Relaxed point defects in YZrO3 (C2)

Each is one defect in a periodic cell, named by the atoms that it adds and removes. Nearby atoms may have rearranged, and its site needn't be the most stable one. Unless it was free, the lattice is the bulk crystal's, which may come from another functional.

One interstitial Cu atom (CuO48Y16Zr16, charge +1), relaxed in r2SCAN:
81
Lattice="0 10.2915 0 7.2802 0 -7.337 -7.3758 0 -7.332" pbc="T T T"
Y -0.181 5.139 -14.524
O 0.026 8.788 -13.143
O -0.037 1.487 -12.917
Zr 1.713 7.56 -12.78
Y -1.789 7.379 -12.599
O 0.243 6.206 -12.418
O 2.005 0.93 -11.253
O 1.685 3.694 -11.279
Y -0.081 10.143 -11.298
O -2.142 3.442 -10.99
O 1.767 8.512 -10.899
Zr 3.596 9.911 -10.919
Y -0.253 4.839 -10.793
O -2.196 6.108 -10.651
O -1.829 8.752 -10.684
Zr -3.874 4.817 -10.438
O 3.707 6.075 -9.506
O -0.146 0.833 -9.363
O -3.481 0.883 -9.354
Zr -1.825 2.161 -9.358
Y 1.708 2.206 -9.418
O 3.493 3.497 -9.19
O -0.024 6.51 -9.167
Y -5.33 2.16 -9.102
Zr 5.197 2.158 -9.147
Zr -2.152 7.4 -9.059
Y 1.999 7.424 -8.993
O 3.883 8.805 -8.953
O -0.168 3.534 -8.936
O -3.887 8.637 -8.909
O -3.463 3.577 -8.705
O 5.744 3.611 -7.819
Zr 3.941 4.898 -7.499
O 5.36 6.593 -7.45
O 5.173 0.798 -7.436
O 1.825 1.246 -7.384
O -1.888 1.277 -7.353
O -2.173 5.944 -7.379
O -1.676 8.755 -7.377
O -5.264 0.812 -7.26
Y -0.032 5.136 -7.347
O 2.108 5.946 -7.252
O -5.528 6.527 -7.298
Zr 3.336 10.118 -7.342
Zr -3.407 10.15 -7.35
Y -0.024 10.239 -7.346
O -5.751 3.667 -7.179
Zr -4.061 4.997 -7.214
O 1.633 8.74 -7.24
O 3.262 3.359 -6.265
O 0.097 3.563 -5.766
O -3.95 8.83 -5.797
O 3.811 8.597 -5.701
Y 5.222 2.219 -5.612
Zr -5.275 2.25 -5.562
O -3.486 3.558 -5.646
O 0.056 6.588 -5.561
Y -2.102 7.335 -5.552
Zr 2.107 7.305 -5.523
Zr 1.761 2.224 -5.362
O 0.097 0.847 -5.35
O 3.383 0.853 -5.336
Y -1.754 2.177 -5.324
Cu 4.863 4.854 -5.228
O -4.036 6.116 -5.169
O 1.749 8.732 -3.985
Y 0.046 4.966 -3.937
O 2.075 6.128 -3.784
O -1.862 8.599 -3.798
Zr -3.451 4.655 -3.708
Zr 3.644 9.937 -3.699
O 1.896 3.474 -3.573
O -2.085 0.917 -3.498
O -1.71 3.56 -3.478
Y -0.023 10.083 -3.436
Zr -1.774 7.323 -2.08
O -0.117 6.002 -1.995
Y 1.694 7.417 -2.016
O -0.049 1.418 -1.828
O -0.132 8.731 -1.607
Y -0.009 0.048 -0.044

One interstitial Cu atom (CuO48Y16Zr16, charge +3), loosely relaxed in r2SCAN:
81
Lattice="0 10.2915 0 7.2802 0 -7.337 -7.3758 0 -7.332" pbc="T T T"
Y -0.098 5.182 -14.61
O 0.459 8.751 -13.223
O 0.005 1.635 -12.915
O 0.126 6.1 -12.626
Zr 1.797 7.32 -12.619
Y -1.79 7.385 -12.56
Cu -2.208 10.057 -12.494
O 1.569 3.608 -11.271
Y 0.146 10.062 -11.32
O 2.15 0.976 -11.131
O -2.087 3.306 -11.052
Zr 3.345 4.66 -10.936
O 1.997 8.586 -10.939
Y -0.241 4.932 -10.775
O -2.357 6.1 -10.66
O -1.069 8.432 -10.586
O 3.962 6.107 -9.488
O -3.552 0.912 -9.363
O -0.204 0.87 -9.411
Zr -1.871 2.195 -9.341
Y 1.577 2.27 -9.346
Zr 5.302 2.444 -9.202
Zr -1.909 7.437 -9.15
Y -5.318 2.276 -9.066
O 3.395 3.483 -9.134
O -0.05 6.46 -9.084
Y 2.04 7.324 -9.112
O -3.83 8.563 -9.133
O -0.222 3.536 -8.931
O 3.883 8.842 -8.769
O -3.397 3.574 -8.622
O 4.783 1.099 -7.779
O 5.699 3.711 -7.631
O -2.192 5.945 -7.5
O -1.667 8.768 -7.461
O 1.888 1.204 -7.41
O -5.316 6.333 -7.405
Zr -3.436 10.151 -7.384
Y -0.002 10.25 -7.374
Y 7.117 0.047 -7.276
O -1.936 1.295 -7.345
Y -0.03 5.082 -7.339
O 2.046 5.945 -7.279
O 5.417 6.639 -7.303
O -5.271 0.809 -7.244
O -5.747 3.624 -7.177
Zr 3.956 5.049 -7.241
O 1.576 8.687 -7.187
Zr -3.924 4.815 -7.115
Zr 3.394 9.961 -7.121
O 3.245 3.566 -5.941
O -3.865 8.742 -5.855
Y 5.229 2.335 -5.736
O 0.06 3.512 -5.75
Y -2.019 7.389 -5.724
Zr -5.325 2.167 -5.574
O -3.61 3.471 -5.562
O -0.051 6.414 -5.461
Zr 1.992 7.268 -5.52
O 3.605 8.573 -5.391
O 0.034 0.826 -5.338
O 3.356 0.911 -5.253
Zr 1.708 2.141 -5.33
Y -1.779 2.224 -5.301
O -3.706 6.031 -5.21
Zr 3.697 4.751 -4.154
Zr -3.621 9.842 -4.052
Y 0.166 4.852 -3.879
O 1.46 8.693 -3.893
O -1.905 8.512 -3.788
O 2.118 6.095 -3.722
O 1.888 3.434 -3.634
O -1.776 3.796 -3.513
Zr 3.19 9.917 -3.518
O -2.226 0.999 -3.44
Y -0.154 10.159 -3.357
O -0.221 6.085 -2.053
Y 1.603 7.437 -2.004
O -0.08 1.575 -1.793
Zr -1.835 7.518 -1.834
O -0.179 8.798 -1.534

One interstitial Cu atom (CuO48Y16Zr16, charge -1), loosely relaxed in r2SCAN:
81
Lattice="0 10.2915 0 7.2802 0 -7.337 -7.3758 0 -7.332" pbc="T T T"
Y -0.093 0.017 -14.647
O -0.064 8.705 -13.069
O -0.079 1.455 -12.885
O -0.025 5.977 -12.659
Y -1.901 7.276 -12.62
Zr 1.633 7.359 -12.578
O 1.653 3.584 -11.309
Y -0.091 10.106 -11.296
O 1.986 0.927 -11.246
O -1.937 3.481 -11.033
Zr -3.689 9.996 -10.977
O 1.709 8.639 -10.864
Y -0.09 4.961 -10.712
O -2.113 6.11 -10.692
O -1.906 8.761 -10.708
Zr -3.747 4.843 -10.364
O 3.882 6.079 -9.481
O -0.151 0.836 -9.359
Zr -1.798 2.183 -9.389
Y 1.713 2.188 -9.419
O -3.474 0.919 -9.305
O 3.474 3.5 -9.168
Zr 5.194 2.177 -9.133
Y -5.314 2.266 -9.086
O -0.085 6.602 -9.066
Y 2.029 7.34 -9.119
Zr -2.15 7.385 -9.05
O -0.098 3.553 -8.907
O -3.888 8.674 -8.875
O 3.897 8.78 -8.928
O -3.32 3.549 -8.703
Zr 4.019 4.908 -7.694
O 5.693 3.624 -7.528
O 5.179 0.816 -7.4
O 1.828 1.228 -7.383
O -2.139 5.944 -7.363
O 5.423 6.455 -7.412
Zr 3.36 10.122 -7.376
O -1.9 1.292 -7.314
Zr -4.066 5.01 -7.343
Y -0.034 5.145 -7.332
O 2.11 5.889 -7.331
O -5.541 6.581 -7.262
O -1.703 8.78 -7.339
O 1.605 8.751 -7.279
Zr -3.417 10.13 -7.312
Y -0.05 10.252 -7.342
O -5.267 0.799 -7.24
O -5.771 3.574 -7.088
O 3.233 3.421 -6.27
O 3.817 8.66 -5.763
O 0.085 3.569 -5.728
O -4.004 8.803 -5.686
Zr -5.27 2.234 -5.552
Y 5.173 2.288 -5.554
O -3.513 3.515 -5.633
O 0.059 6.624 -5.576
Y -2.117 7.332 -5.56
Zr 2.003 7.512 -5.552
Cu 3.133 5.269 -5.479
Zr 1.747 2.193 -5.351
O 0.076 0.842 -5.339
O 3.401 0.888 -5.303
Y -1.772 2.221 -5.27
O -3.976 6.083 -5.32
O 1.747 8.763 -3.959
Y 0.053 4.972 -3.914
Zr -3.665 4.762 -3.769
O 2.071 6.103 -3.835
O -1.806 8.66 -3.829
O 2.071 3.411 -3.688
Zr -3.684 9.933 -3.749
O -2.083 0.935 -3.45
O -1.697 3.595 -3.367
Y 0.011 10.149 -3.379
O -0.159 6.101 -2.063
Zr -1.755 7.422 -2.114
Y 1.767 7.361 -2.001
O -0.045 1.476 -1.753
O -0.093 8.765 -1.592
Y 0.071 5.148 -0.071

One interstitial Cu atom (CuO48Y16Zr16, atomic moments summing to 0.6 μB), loosely relaxed in r2SCAN:
81
Lattice="0 10.2915 0 7.2802 0 -7.337 -7.3758 0 -7.332" pbc="T T T"
Y -0.105 0.012 -14.648
O -0.058 8.703 -13.073
O -0.071 1.471 -12.901
O -0.023 5.987 -12.65
Y -1.898 7.293 -12.613
Zr 1.639 7.368 -12.58
O 1.989 0.94 -11.264
O 1.665 3.596 -11.328
Y -0.083 10.108 -11.3
O -1.955 3.487 -11.031
Zr -3.686 9.988 -10.992
O 1.72 8.641 -10.868
Y -0.08 4.971 -10.706
O -2.105 6.12 -10.69
O -1.895 8.764 -10.703
Zr -3.71 4.84 -10.4
O 3.886 6.073 -9.485
O -0.146 0.838 -9.361
Zr -1.79 2.178 -9.389
Y 1.713 2.186 -9.423
O -3.466 0.908 -9.32
O 3.468 3.499 -9.163
Y -5.303 2.198 -9.1
Zr 5.193 2.175 -9.136
O -0.083 6.61 -9.061
Y 2.038 7.351 -9.116
Zr -2.132 7.398 -9.05
O -0.103 3.556 -8.915
O -3.881 8.663 -8.875
O 3.913 8.766 -8.913
O -3.354 3.556 -8.729
Zr 4.009 4.904 -7.695
O 5.68 3.619 -7.515
O 5.172 0.82 -7.399
O 1.833 1.239 -7.376
Y -7.343 5.147 -7.354
O -2.133 5.943 -7.366
O 5.414 6.454 -7.404
Zr 3.357 10.12 -7.375
O -1.905 1.291 -7.319
Zr -4.034 5.005 -7.3
Y -0.024 5.144 -7.334
O 2.112 5.891 -7.331
O -5.528 6.527 -7.281
O -1.696 8.777 -7.34
O 1.607 8.753 -7.271
Zr -3.412 10.123 -7.31
Y -0.042 10.259 -7.341
O -5.266 0.79 -7.247
O -5.749 3.595 -7.192
O 3.222 3.429 -6.245
O -3.521 3.518 -5.664
O 0.082 3.576 -5.725
O 3.814 8.671 -5.743
O -3.996 8.795 -5.695
Zr -5.283 2.235 -5.572
Y 5.172 2.286 -5.558
O 0.063 6.623 -5.573
Y -2.108 7.337 -5.554
Cu 3.109 5.274 -5.48
Zr 1.998 7.521 -5.548
O 0.076 0.853 -5.335
O 3.397 0.901 -5.296
Y -1.773 2.225 -5.276
Zr 1.74 2.202 -5.33
O -3.969 6.082 -5.321
O 1.74 8.764 -3.952
Y 0.023 4.988 -3.93
Zr -3.671 4.758 -3.76
O 2.077 6.102 -3.797
O -1.811 8.649 -3.816
Zr -3.686 9.935 -3.752
O 2.016 3.443 -3.622
O -2.091 0.937 -3.458
O -1.72 3.599 -3.38
Y -0.008 10.139 -3.387
Zr -1.743 7.406 -2.097
O -0.117 6.048 -2.032
Y 1.752 7.394 -2.002
O -0.052 1.456 -1.759
O -0.092 8.748 -1.59

One interstitial Cu atom (CuO48Y16Zr16, charge +2, atomic moments summing to 0.6 μB), relaxed in r2SCAN:
81
Lattice="0 10.2915 0 7.2802 0 -7.337 -7.3758 0 -7.332" pbc="T T T"
Y -0.09 5.176 -14.61
O 0.434 8.734 -13.221
O 0.005 1.614 -12.91
O 0.126 6.087 -12.626
Zr 1.797 7.319 -12.611
Y -1.78 7.39 -12.565
Cu -2.208 10.064 -12.466
O 1.571 3.615 -11.268
Y 0.162 10.059 -11.317
O 2.143 0.989 -11.116
O -2.083 3.311 -11.057
Zr 3.339 4.666 -10.939
O 2.009 8.586 -10.949
Y -0.234 4.93 -10.771
O -2.348 6.095 -10.676
O -1.045 8.417 -10.602
O 3.959 6.094 -9.472
O -3.549 0.915 -9.351
O -0.198 0.862 -9.407
Zr -1.872 2.179 -9.349
Y 1.577 2.269 -9.346
Zr 5.298 2.446 -9.201
Zr -1.912 7.446 -9.162
O -3.825 8.53 -9.188
Y -5.32 2.269 -9.065
O 3.397 3.48 -9.129
O -0.046 6.457 -9.089
Y 2.044 7.33 -9.117
O -0.222 3.538 -8.932
O 3.889 8.796 -8.696
O -3.403 3.59 -8.643
O 4.788 1.095 -7.772
O 5.702 3.705 -7.623
O -2.196 5.958 -7.507
O -1.651 8.76 -7.514
O 1.889 1.205 -7.409
O -1.91 1.36 -7.354
O -5.319 6.326 -7.411
Y -0.015 10.262 -7.355
Y 7.117 0.048 -7.277
O -5.304 0.814 -7.277
Y -0.043 5.091 -7.341
O 2.039 5.946 -7.278
O 5.43 6.619 -7.294
Zr -3.419 10.179 -7.3
O -5.741 3.625 -7.188
Zr 3.956 5.05 -7.233
O 1.562 8.692 -7.17
Zr -3.922 4.815 -7.118
Zr 3.392 9.962 -7.101
O 3.247 3.56 -5.944
O -3.929 8.701 -5.913
O 0.063 3.525 -5.752
Y 5.234 2.33 -5.731
Y -2.026 7.434 -5.734
Zr -5.309 2.143 -5.583
O -3.607 3.474 -5.565
O -0.062 6.426 -5.465
Zr 1.988 7.269 -5.522
O 3.603 8.568 -5.375
O 0.066 0.85 -5.324
Y -1.777 2.215 -5.305
Zr 1.714 2.152 -5.32
O 3.354 0.913 -5.241
O -3.697 6.034 -5.212
Zr 3.703 4.758 -4.164
Zr -3.597 9.884 -4.123
Y 0.158 4.86 -3.886
O 1.445 8.695 -3.898
O 2.115 6.099 -3.725
O -1.922 8.461 -3.748
O 1.884 3.447 -3.633
O -1.773 3.796 -3.506
Zr 3.187 9.917 -3.499
O -2.236 1.01 -3.431
Y -0.17 10.151 -3.364
O -0.216 6.074 -2.049
Y 1.601 7.441 -2.002
O -0.089 1.572 -1.8
Zr -1.837 7.509 -1.834
O -0.18 8.797 -1.533
